Relaxed crystal structures

RbKS (P4/nmm), relaxed in r2SCAN:
{"group": "P4/nmm", "origin": 2, "cell": {"a": 4.986, "c": 8.152}, "sites": [["Rb", "2c", 0.25, 0.25, 0.3663], ["K", "2a", 0.75, 0.25, 0], ["S", "2c", 0.25, 0.25, 0.7668]]}

CsKS (P4/nmm), relaxed in r2SCAN:
{"group": "P4/nmm", "origin": 2, "cell": {"a": 5.131, "c": 8.258}, "sites": [["Cs", "2c", 0.25, 0.25, 0.3618], ["K", "2a", 0.75, 0.25, 0], ["S", "2c", 0.25, 0.25, 0.7777]]}

CsRbS (P4/nmm), relaxed in r2SCAN:
{"group": "P4/nmm", "origin": 2, "cell": {"a": 5.251, "c": 8.499}, "sites": [["Cs", "2c", 0.25, 0.25, 0.3674], ["Rb", "2a", 0.75, 0.25, 0], ["S", "2c", 0.25, 0.25, 0.7656]]}

NaInS (P4/nmm), relaxed in r2SCAN:
{"group": "P4/nmm", "origin": 2, "cell": {"a": 4.729, "c": 6.625}, "sites": [["In", "2c", 0.25, 0.25, 0.352], ["Na", "2a", 0.75, 0.25, 0], ["S", "2c", 0.25, 0.25, 0.7413]]}

CsRbS (P63/mmc), relaxed in r2SCAN:
{"group": "P6_3/mmc", "cell": {"a": 5.65, "c": 7.754}, "sites": [["Cs", "2a", 0, 0, 0], ["S", "2c", "1/3", "2/3", 0.25], ["Rb", "2d", "1/3", "2/3", 0.75]]}
